Relaxed structures from a DFT study of these cases:
- (diethylamino)trimethylsilane adsorbed on bare W(110)
- the reaction SiMe3(NEt2) → C7H18NSi* + H* (by C-H scission; SiMe3(NEt2) = (diethylamino)trimethylsilane) on bare W(110)
- the reaction SiMe3(NEt2) → SiMe3* + NEt2* (SiMe3(NEt2) = (diethylamino)trimethylsilane) on bare W(110)

They can include metastable forms and reference structures, such as a clean host or a free molecule. Learned potentials proposed many of the starting structures, and made any amorphous part.

A slab (C7H19NSiW64), relaxed in r2SCAN+rVV10 with the first 32 atoms held:
92
Lattice="10.9511 0 0 -3.6504 10.3248 0 0 0 27.5" pbc="T T F"
W 0.913 1.291 6
W 3.65 1.291 6
W 6.388 1.291 6
W 9.126 1.291 6
W 0 3.872 6
W 2.738 3.872 6
W 5.476 3.872 6
W 8.213 3.872 6
W -0.913 6.453 6
W 1.825 6.453 6
W 4.563 6.453 6
W 7.301 6.453 6
W -1.825 9.034 6
W 0.913 9.034 6
W 3.65 9.034 6
W 6.388 9.034 6
W 0 0 8.235
W 2.738 0 8.235
W 5.476 0 8.235
W 8.213 0 8.235
W -0.913 2.581 8.235
W 1.825 2.581 8.235
W 4.563 2.581 8.235
W 7.301 2.581 8.235
W -1.825 5.162 8.235
W 0.913 5.162 8.235
W 3.65 5.162 8.235
W 6.388 5.162 8.235
W -2.738 7.744 8.235
W 0 7.744 8.235
W 2.738 7.744 8.235
W 5.476 7.744 8.235
W 0.913 1.29 10.479
W 3.652 1.292 10.476
W 6.388 1.292 10.472
W 9.125 1.291 10.48
W -0.001 3.873 10.473
W 2.741 3.872 10.485
W 5.464 3.881 10.487
W 8.212 3.872 10.473
W 1.836 6.447 10.483
W 4.559 6.449 10.482
W -0.914 6.454 10.471
W 7.301 6.45 10.472
W -1.823 9.034 10.48
W 0.917 9.032 10.475
W 3.649 9.036 10.473
W 6.39 9.036 10.479
W 8.217 0.011 12.641
W 10.949 0.001 12.647
W 1.817 2.569 12.631
W 4.568 2.572 12.643
W 7.31 2.582 12.63
W 10.028 2.577 12.638
W 0.89 5.161 12.614
W 6.393 5.177 12.633
W 9.121 5.164 12.637
W -2.729 7.743 12.643
W -0.013 7.747 12.637
W 2.728 7.752 12.642
W 5.498 7.76 12.61
W -0.91 10.314 12.641
W 1.826 10.323 12.632
W 3.652 5.141 12.753
H 2.421 7.258 14.737
H 2.168 2.894 14.926
H 1.185 5.337 14.935
H 4.204 7.278 15.026
H 4.284 2.53 15.092
N 3.262 5.425 15.311
H 6.486 5.873 15.263
C 3.251 6.913 15.413
H 5.961 2.81 15.58
C 1.905 4.924 15.676
H 0.673 3.187 15.834
C 1.735 3.426 15.789
C 4.923 2.918 15.9
C 6.092 5.742 16.278
Si 4.56 4.694 16.365
H 2.886 8.67 16.538
H 1.593 5.373 16.628
H 2.222 3.007 16.671
H 5.957 6.741 16.7
C 2.971 7.601 16.745
H 4.758 2.248 16.75
H 6.875 5.241 16.856
H 2.039 7.282 17.21
H 3.787 7.464 17.454
C 4 4.672 18.16
H 3.102 4.077 18.332
H 3.831 5.661 18.584
H 4.804 4.205 18.736

A slab (C7H19NSiW64), relaxed in r2SCAN+rVV10 with the first 32 atoms held:
92
Lattice="10.9511 0 0 -3.6504 10.3248 0 0 0 27.5" pbc="T T F"
W 0.913 1.291 6
W 3.65 1.291 6
W 6.388 1.291 6
W 9.126 1.291 6
W 0 3.872 6
W 2.738 3.872 6
W 5.476 3.872 6
W 8.213 3.872 6
W -0.913 6.453 6
W 1.825 6.453 6
W 4.563 6.453 6
W 7.301 6.453 6
W -1.825 9.034 6
W 0.913 9.034 6
W 3.65 9.034 6
W 6.388 9.034 6
W 0 0 8.235
W 2.738 0 8.235
W 5.476 0 8.235
W 8.213 0 8.235
W -0.913 2.581 8.235
W 1.825 2.581 8.235
W 4.563 2.581 8.235
W 7.301 2.581 8.235
W -1.825 5.162 8.235
W 0.913 5.162 8.235
W 3.65 5.162 8.235
W 6.388 5.162 8.235
W -2.738 7.744 8.235
W 0 7.744 8.235
W 2.738 7.744 8.235
W 5.476 7.744 8.235
W 0.917 1.29 10.485
W 3.638 1.3 10.489
W 6.387 1.29 10.473
W 9.124 1.292 10.472
W 0.012 3.864 10.484
W 2.734 3.867 10.482
W 5.475 3.869 10.473
W 8.213 3.873 10.472
W -0.909 6.451 10.475
W 1.823 6.455 10.472
W 4.565 6.455 10.48
W 7.303 6.453 10.482
W -1.823 9.035 10.477
W 0.912 9.036 10.473
W 3.65 9.034 10.48
W 6.388 9.034 10.48
W 5.486 0 12.627
W 4.569 2.599 12.64
W 7.3 2.584 12.635
W 10.018 2.579 12.618
W 0.904 5.175 12.639
W 3.672 5.182 12.607
W 6.398 5.164 12.644
W 9.115 5.165 12.64
W 0.001 7.738 12.63
W 5.473 7.745 12.649
W 8.213 7.732 12.642
W 2.741 7.755 12.642
W 4.553 10.321 12.64
W 7.287 10.31 12.624
W -0.911 10.313 12.651
W 1.823 2.563 12.751
H 0.682 4.707 14.829
H -0.585 2.789 14.925
H 0.242 0.309 15.022
H 2.471 4.659 14.964
H -1.3 10.22 14.954
H 4.964 2.627 15.148
N 1.495 2.828 15.283
C 1.544 4.314 15.426
H 0.373 10.308 15.553
C 0.124 2.387 15.682
C 2.984 0.205 15.805
C -0.106 0.906 15.877
H 9.775 0.727 15.982
C 4.423 2.893 16.068
H 4.369 3.982 16.11
Si 2.797 2.01 16.264
H -0.164 2.898 16.608
H 1.333 6.033 16.649
H -0.967 9.865 16.62
H 0.397 0.513 16.763
C 1.427 4.956 16.804
H 5.068 2.561 16.889
H 0.556 4.626 17.369
H 2.32 4.785 17.404
C 2.35 2.077 18.094
H 1.282 1.988 18.299
H 2.845 1.24 18.594
H 2.702 2.992 18.572

A slab (C7H19NSiW64), relaxed in r2SCAN+rVV10 with the first 32 atoms held:
92
Lattice="10.9511 0 0 -3.6504 10.3248 0 0 0 27.5" pbc="T T F"
W 0.913 1.291 6
W 3.65 1.291 6
W 6.388 1.291 6
W 9.126 1.291 6
W 0 3.872 6
W 2.738 3.872 6
W 5.476 3.872 6
W 8.213 3.872 6
W -0.913 6.453 6
W 1.825 6.453 6
W 4.563 6.453 6
W 7.301 6.453 6
W -1.825 9.034 6
W 0.913 9.034 6
W 3.65 9.034 6
W 6.388 9.034 6
W 0 0 8.235
W 2.738 0 8.235
W 5.476 0 8.235
W 8.213 0 8.235
W -0.913 2.581 8.235
W 1.825 2.581 8.235
W 4.563 2.581 8.235
W 7.301 2.581 8.235
W -1.825 5.162 8.235
W 0.913 5.162 8.235
W 3.65 5.162 8.235
W 6.388 5.162 8.235
W -2.738 7.744 8.235
W 0 7.744 8.235
W 2.738 7.744 8.235
W 5.476 7.744 8.235
W 0.912 1.29 10.479
W 3.652 1.292 10.476
W 6.388 1.292 10.473
W 9.125 1.291 10.48
W -0.001 3.873 10.472
W 2.741 3.872 10.484
W 5.464 3.881 10.486
W 8.212 3.871 10.473
W 1.836 6.446 10.484
W 4.559 6.449 10.482
W -0.914 6.454 10.472
W 7.301 6.45 10.472
W -1.823 9.035 10.48
W 0.916 9.033 10.475
W 3.649 9.036 10.473
W 6.39 9.036 10.479
W 8.217 0.01 12.642
W 10.949 0.002 12.647
W 1.816 2.57 12.628
W 4.567 2.573 12.646
W 7.311 2.583 12.629
W 10.028 2.577 12.638
W 0.891 5.163 12.616
W 6.394 5.179 12.633
W 9.123 5.164 12.636
W -2.728 7.744 12.644
W -0.011 7.747 12.638
W 2.73 7.755 12.64
W 5.497 7.76 12.609
W -0.912 10.314 12.641
W 1.826 10.322 12.63
W 3.652 5.144 12.75
H 2.477 7.273 14.773
H 2.124 2.894 14.944
H 1.207 5.357 14.942
H 4.245 2.528 15.005
H 4.258 7.253 15.039
H 6.471 5.874 15.202
N 3.285 5.414 15.313
C 3.304 6.902 15.434
H 5.923 2.708 15.554
C 1.921 4.938 15.685
C 4.881 2.862 15.842
C 1.724 3.443 15.811
H 0.658 3.228 15.876
C 6.138 5.659 16.225
Si 4.584 4.643 16.334
H 1.62 5.398 16.634
H 3 8.646 16.597
H 4.65 2.174 16.661
H 2.216 3.022 16.689
H 6.946 5.101 16.708
H 6.047 6.622 16.734
C 3.062 7.571 16.782
H 2.13 7.266 17.259
H 3.885 7.402 17.475
C 4.072 4.616 18.144
H 3.12 4.118 18.329
H 4.027 5.604 18.601
H 4.838 4.046 18.68

A slab (C7H19NSiW64), relaxed in r2SCAN+rVV10 with the first 32 atoms held:
92
Lattice="10.9511 0 0 -3.6504 10.3248 0 0 0 27.5" pbc="T T F"
W 0.913 1.291 6
W 3.65 1.291 6
W 6.388 1.291 6
W 9.126 1.291 6
W 0 3.872 6
W 2.738 3.872 6
W 5.476 3.872 6
W 8.213 3.872 6
W -0.913 6.453 6
W 1.825 6.453 6
W 4.563 6.453 6
W 7.301 6.453 6
W -1.825 9.034 6
W 0.913 9.034 6
W 3.65 9.034 6
W 6.388 9.034 6
W 0 0 8.235
W 2.738 0 8.235
W 5.476 0 8.235
W 8.213 0 8.235
W -0.913 2.581 8.235
W 1.825 2.581 8.235
W 4.563 2.581 8.235
W 7.301 2.581 8.235
W -1.825 5.162 8.235
W 0.913 5.162 8.235
W 3.65 5.162 8.235
W 6.388 5.162 8.235
W -2.738 7.744 8.235
W 0 7.744 8.235
W 2.738 7.744 8.235
W 5.476 7.744 8.235
W 0.913 1.29 10.479
W 3.653 1.291 10.474
W 6.389 1.292 10.474
W 9.127 1.291 10.48
W -0.002 3.873 10.472
W 2.74 3.874 10.48
W 5.466 3.88 10.487
W 8.209 3.873 10.476
W 1.833 6.447 10.48
W 4.562 6.448 10.484
W 7.3 6.45 10.473
W -0.911 6.452 10.474
W -1.824 9.033 10.48
W 0.914 9.034 10.475
W 3.65 9.038 10.471
W 6.39 9.036 10.478
W 5.472 0.002 12.635
W 8.218 0.008 12.644
W 1.815 2.555 12.615
W 4.552 2.567 12.637
W 7.303 2.571 12.627
W 10.029 2.574 12.643
W -1.822 5.163 12.628
W 0.89 5.159 12.632
W -0.008 7.749 12.637
W -2.728 7.75 12.639
W 2.736 7.757 12.635
W 5.496 7.772 12.606
W -0.909 10.316 12.649
W 0 0.003 12.65
W 3.653 5.151 12.714
W 6.391 5.171 12.667
H 2.542 7.317 14.661
H 6.534 4.581 14.855
H 1.927 3.86 15.04
H 1.152 5.459 14.989
H 3.976 2.498 15.258
N 3.21 5.467 15.388
H 6.233 6.29 15.354
H 4.176 7.322 15.4
C 1.881 4.828 15.547
C 3.162 6.935 15.518
C 6.197 5.248 15.678
C 4.344 2.846 16.232
Si 4.539 4.695 16.327
H 5.319 2.376 16.389
H 6.968 5.127 16.447
H 2.651 8.658 16.648
H 1.397 7.43 16.689
C 2.476 7.582 16.716
H 0.319 4.149 16.821
C 1.313 4.584 16.943
H 3.659 2.453 16.988
H 1.917 3.864 17.494
H 1.219 5.486 17.542
H 2.866 7.226 17.669
C 4.531 5.222 18.129
H 4.853 6.258 18.249
H 3.57 5.1 18.629
H 5.26 4.598 18.657

A slab (C7H19NSiW64), relaxed in r2SCAN+rVV10 with the first 32 atoms held:
92
Lattice="10.9511 0 0 -3.6504 10.3248 0 0 0 27.5" pbc="T T F"
W 0.913 1.291 6
W 3.65 1.291 6
W 6.388 1.291 6
W 9.126 1.291 6
W 0 3.872 6
W 2.738 3.872 6
W 5.476 3.872 6
W 8.213 3.872 6
W -0.913 6.453 6
W 1.825 6.453 6
W 4.563 6.453 6
W 7.301 6.453 6
W -1.825 9.034 6
W 0.913 9.034 6
W 3.65 9.034 6
W 6.388 9.034 6
W 0 0 8.235
W 2.738 0 8.235
W 5.476 0 8.235
W 8.213 0 8.235
W -0.913 2.581 8.235
W 1.825 2.581 8.235
W 4.563 2.581 8.235
W 7.301 2.581 8.235
W -1.825 5.162 8.235
W 0.913 5.162 8.235
W 3.65 5.162 8.235
W 6.388 5.162 8.235
W -2.738 7.744 8.235
W 0 7.744 8.235
W 2.738 7.744 8.235
W 5.476 7.744 8.235
W 0.913 1.289 10.479
W 3.652 1.291 10.473
W 6.39 1.29 10.469
W 9.127 1.291 10.481
W 0.002 3.874 10.477
W 2.736 3.876 10.481
W 5.463 3.88 10.481
W 8.212 3.872 10.473
W 1.835 6.443 10.491
W 4.559 6.448 10.485
W -0.91 6.452 10.473
W 7.302 6.451 10.473
W -1.826 9.034 10.479
W 0.912 9.033 10.473
W 3.649 9.033 10.471
W 6.388 9.034 10.479
W 0.003 0.001 12.65
W 5.473 0.009 12.63
W 8.216 0.009 12.639
W 1.819 2.564 12.626
W 4.555 2.568 12.613
W 7.304 2.567 12.629
W 10.032 2.574 12.64
W 0.904 5.153 12.65
W 6.402 5.158 12.639
W 9.124 5.157 12.63
W -2.731 7.747 12.644
W -0.012 7.748 12.626
W 2.736 7.761 12.638
W 5.491 7.764 12.615
W -0.912 10.316 12.645
W 3.655 5.172 12.75
H 6.111 5.383 14.809
H 2.386 7.434 14.809
H 5.412 3.765 15.125
H 1.112 5.623 15.063
H 4.986 7.27 15.158
H 3.27 2.269 15.365
H 0.676 3.945 15.447
N 4.108 5.386 15.419
C 5.463 4.785 15.504
C 2.953 7.621 15.743
C 1.147 4.847 15.846
C 4.227 6.815 15.816
H 3.178 8.685 15.801
C 3.265 2.675 16.383
Si 2.89 4.496 16.429
H 2.239 7.372 16.532
H 7.198 4.356 16.647
H 0.516 5.221 16.658
C 6.212 4.786 16.832
H 4.621 6.885 16.837
H 2.474 2.151 16.928
H 4.217 2.418 16.852
H 6.361 5.785 17.241
H 5.714 4.168 17.579
C 2.992 5.068 18.215
H 2.726 6.118 18.345
H 3.97 4.912 18.672
H 2.267 4.482 18.788

A slab (C7H19NSiW64), relaxed in r2SCAN+rVV10 with the first 32 atoms held:
92
Lattice="10.9511 0 0 -3.6504 10.3248 0 0 0 27.5" pbc="T T F"
W 0.913 1.291 6
W 3.65 1.291 6
W 6.388 1.291 6
W 9.126 1.291 6
W 0 3.872 6
W 2.738 3.872 6
W 5.476 3.872 6
W 8.213 3.872 6
W -0.913 6.453 6
W 1.825 6.453 6
W 4.563 6.453 6
W 7.301 6.453 6
W -1.825 9.034 6
W 0.913 9.034 6
W 3.65 9.034 6
W 6.388 9.034 6
W 0 0 8.235
W 2.738 0 8.235
W 5.476 0 8.235
W 8.213 0 8.235
W -0.913 2.581 8.235
W 1.825 2.581 8.235
W 4.563 2.581 8.235
W 7.301 2.581 8.235
W -1.825 5.162 8.235
W 0.913 5.162 8.235
W 3.65 5.162 8.235
W 6.388 5.162 8.235
W -2.738 7.744 8.235
W 0 7.744 8.235
W 2.738 7.744 8.235
W 5.476 7.744 8.235
W 0.914 1.291 10.481
W 3.651 1.289 10.478
W 6.389 1.292 10.472
W 9.127 1.29 10.469
W -0.001 3.872 10.472
W 2.739 3.874 10.477
W 5.474 3.877 10.483
W 8.202 3.879 10.479
W 4.572 6.444 10.49
W 7.296 6.449 10.485
W -0.912 6.451 10.473
W 1.828 6.452 10.474
W -1.824 9.033 10.479
W 0.912 9.033 10.478
W 3.65 9.033 10.472
W 6.387 9.034 10.471
W 0.003 0.008 12.638
W 2.741 -0.001 12.649
W 8.211 0.011 12.628
W 1.817 2.572 12.639
W 4.559 2.561 12.623
W 7.293 2.571 12.615
W 10.04 2.569 12.631
W -1.813 5.158 12.634
W 0.906 5.157 12.628
W 0.007 7.746 12.645
W -2.721 7.762 12.616
W 2.725 7.75 12.626
W 5.473 7.764 12.64
W 1.826 10.316 12.645
W 3.637 5.151 12.657
W 6.394 5.172 12.741
H 5.181 7.467 14.813
H 3.599 4.304 14.938
H 8.818 5.248 14.863
H 7.802 7.213 15.15
H 8.016 3.694 15.189
H 5.859 2.345 15.429
N 6.813 5.395 15.451
H 3.66 6.005 15.494
C 8.126 4.713 15.561
C 5.788 7.7 15.713
H 6.076 8.75 15.678
C 3.824 4.969 15.794
C 7.013 6.823 15.815
C 5.806 2.755 16.444
Si 5.53 4.595 16.447
H 3.067 4.724 16.546
H 5.088 7.558 16.539
H -1.149 4.181 16.751
H 7.407 6.897 16.835
H 4.954 2.278 16.937
C 8.846 4.686 16.904
H 6.711 2.449 16.974
H -1.892 5.68 17.297
H 8.289 4.122 17.653
C 5.602 5.213 18.219
H 5.332 6.265 18.32
H 6.576 5.072 18.688
H 4.874 4.64 18.801

A slab (C7H19NSiW64), relaxed in r2SCAN+rVV10 with the first 32 atoms held:
92
Lattice="10.9511 0 0 -3.6504 10.3248 0 0 0 27.5" pbc="T T F"
W 0.913 1.291 6
W 3.65 1.291 6
W 6.388 1.291 6
W 9.126 1.291 6
W 0 3.872 6
W 2.738 3.872 6
W 5.476 3.872 6
W 8.213 3.872 6
W -0.913 6.453 6
W 1.825 6.453 6
W 4.563 6.453 6
W 7.301 6.453 6
W -1.825 9.034 6
W 0.913 9.034 6
W 3.65 9.034 6
W 6.388 9.034 6
W 0 0 8.235
W 2.738 0 8.235
W 5.476 0 8.235
W 8.213 0 8.235
W -0.913 2.581 8.235
W 1.825 2.581 8.235
W 4.563 2.581 8.235
W 7.301 2.581 8.235
W -1.825 5.162 8.235
W 0.913 5.162 8.235
W 3.65 5.162 8.235
W 6.388 5.162 8.235
W -2.738 7.744 8.235
W 0 7.744 8.235
W 2.738 7.744 8.235
W 5.476 7.744 8.235
W 0.909 1.292 10.478
W 3.635 1.282 10.458
W 6.389 1.296 10.479
W 9.121 1.291 10.481
W 0 3.87 10.472
W 2.741 3.869 10.484
W 5.468 3.884 10.486
W 8.207 3.877 10.486
W 1.84 6.443 10.485
W 4.568 6.448 10.485
W -0.91 6.451 10.472
W 7.307 6.464 10.461
W -1.824 9.035 10.484
W 0.916 9.032 10.479
W 3.652 9.037 10.471
W 6.388 9.039 10.476
W -0.001 0 12.643
W 2.723 0.008 12.634
W 8.203 0.005 12.644
W 4.556 2.591 12.621
W 10.031 2.588 12.641
W -1.815 5.167 12.638
W 0.903 5.168 12.621
W 2.757 7.746 12.63
W 5.49 7.733 12.62
W 8.198 7.733 12.629
W 1.842 10.318 12.646
W 1.839 2.596 12.652
W 7.339 2.57 12.674
W 6.376 5.147 12.673
W -0.004 7.734 12.663
W 3.609 5.19 12.793
H 0.351 9.431 13.735
C 5.992 3.534 14.322
H 5.125 2.785 14.524
H 6.844 2.965 14.8
H 1.629 2.954 14.874
H 2.647 7.107 15.049
H 4.403 7.282 15.122
N 3.708 5.292 15.208
H 3.251 2.531 15.491
H 6.55 6.989 15.523
C 3.56 6.748 15.562
C 2.356 3.113 15.695
Si 5.397 4.725 15.669
H 1.674 5.14 15.674
C 2.589 4.592 15.935
H 7.592 5.682 16.024
C 6.582 6.091 16.138
H 1.867 2.68 16.572
H 2.75 4.735 17.006
C 3.443 7.113 17.038
H 4.732 2.753 17.12
H 3.554 8.196 17.119
C 5.283 3.687 17.232
H 6.447 6.362 17.189
H 6.306 3.43 17.523
H 2.476 6.848 17.464
H 4.227 6.655 17.643
H 4.843 4.245 18.062

A slab (C7H19NSiW64), relaxed in r2SCAN+rVV10 with the first 32 atoms held:
92
Lattice="10.9511 0 0 -3.6504 10.3248 0 0 0 27.5" pbc="T T F"
W 0.913 1.291 6
W 3.65 1.291 6
W 6.388 1.291 6
W 9.126 1.291 6
W 0 3.872 6
W 2.738 3.872 6
W 5.476 3.872 6
W 8.213 3.872 6
W -0.913 6.453 6
W 1.825 6.453 6
W 4.563 6.453 6
W 7.301 6.453 6
W -1.825 9.034 6
W 0.913 9.034 6
W 3.65 9.034 6
W 6.388 9.034 6
W 0 0 8.235
W 2.738 0 8.235
W 5.476 0 8.235
W 8.213 0 8.235
W -0.913 2.581 8.235
W 1.825 2.581 8.235
W 4.563 2.581 8.235
W 7.301 2.581 8.235
W -1.825 5.162 8.235
W 0.913 5.162 8.235
W 3.65 5.162 8.235
W 6.388 5.162 8.235
W -2.738 7.744 8.235
W 0 7.744 8.235
W 2.738 7.744 8.235
W 5.476 7.744 8.235
W 0.907 1.293 10.482
W 3.641 1.296 10.488
W 6.376 1.293 10.482
W 9.116 1.298 10.483
W 0.009 3.867 10.473
W 2.751 3.868 10.479
W 5.484 3.858 10.487
W 8.222 3.861 10.488
W -0.909 6.46 10.467
W 1.83 6.452 10.471
W 4.563 6.452 10.473
W 7.3 6.453 10.469
W -1.827 9.038 10.475
W 0.902 9.038 10.482
W 3.648 9.027 10.461
W 6.38 9.038 10.465
W -1.818 5.205 12.604
W 0.931 5.154 12.625
W 3.647 5.172 12.629
W 6.387 5.188 12.625
W 0.009 7.732 12.617
W 2.726 7.73 12.629
W 5.478 7.729 12.627
W 8.202 7.75 12.625
W 1.823 10.306 12.592
W 4.549 10.293 12.633
W 7.282 10.317 12.61
W 1.792 2.59 12.652
W 4.605 2.583 12.747
W 7.349 2.625 12.717
W 10.027 2.553 12.734
W -0.93 10.317 12.742
N 8.708 2.74 14.515
H 9.153 4.876 14.634
H 5.526 2.698 14.666
H -0.799 9.409 14.68
H 4.939 10.015 14.668
Si 2.971 1.79 14.842
H 7.052 0.556 15.163
C 8.82 4.016 15.266
H 6.758 4.659 15.273
C 8.105 0.399 15.394
C 4.689 2.452 15.379
C -0.744 10.278 15.392
C 8.874 1.68 15.567
H 9.942 1.446 15.659
H 4.538 3.379 15.933
H 5.142 1.698 16.028
H 0.825 2.329 16.037
H 1.893 3.736 15.989
H -1.286 3.934 15.964
C 7.566 4.464 15.99
H -1.638 10.148 16.006
H 0.152 10.055 15.977
C 1.862 2.653 16.122
H 4.515 10.125 16.309
H 8.568 2.11 16.526
H 7.758 5.391 16.535
H 7.211 3.711 16.697
H 2.226 2.406 17.126
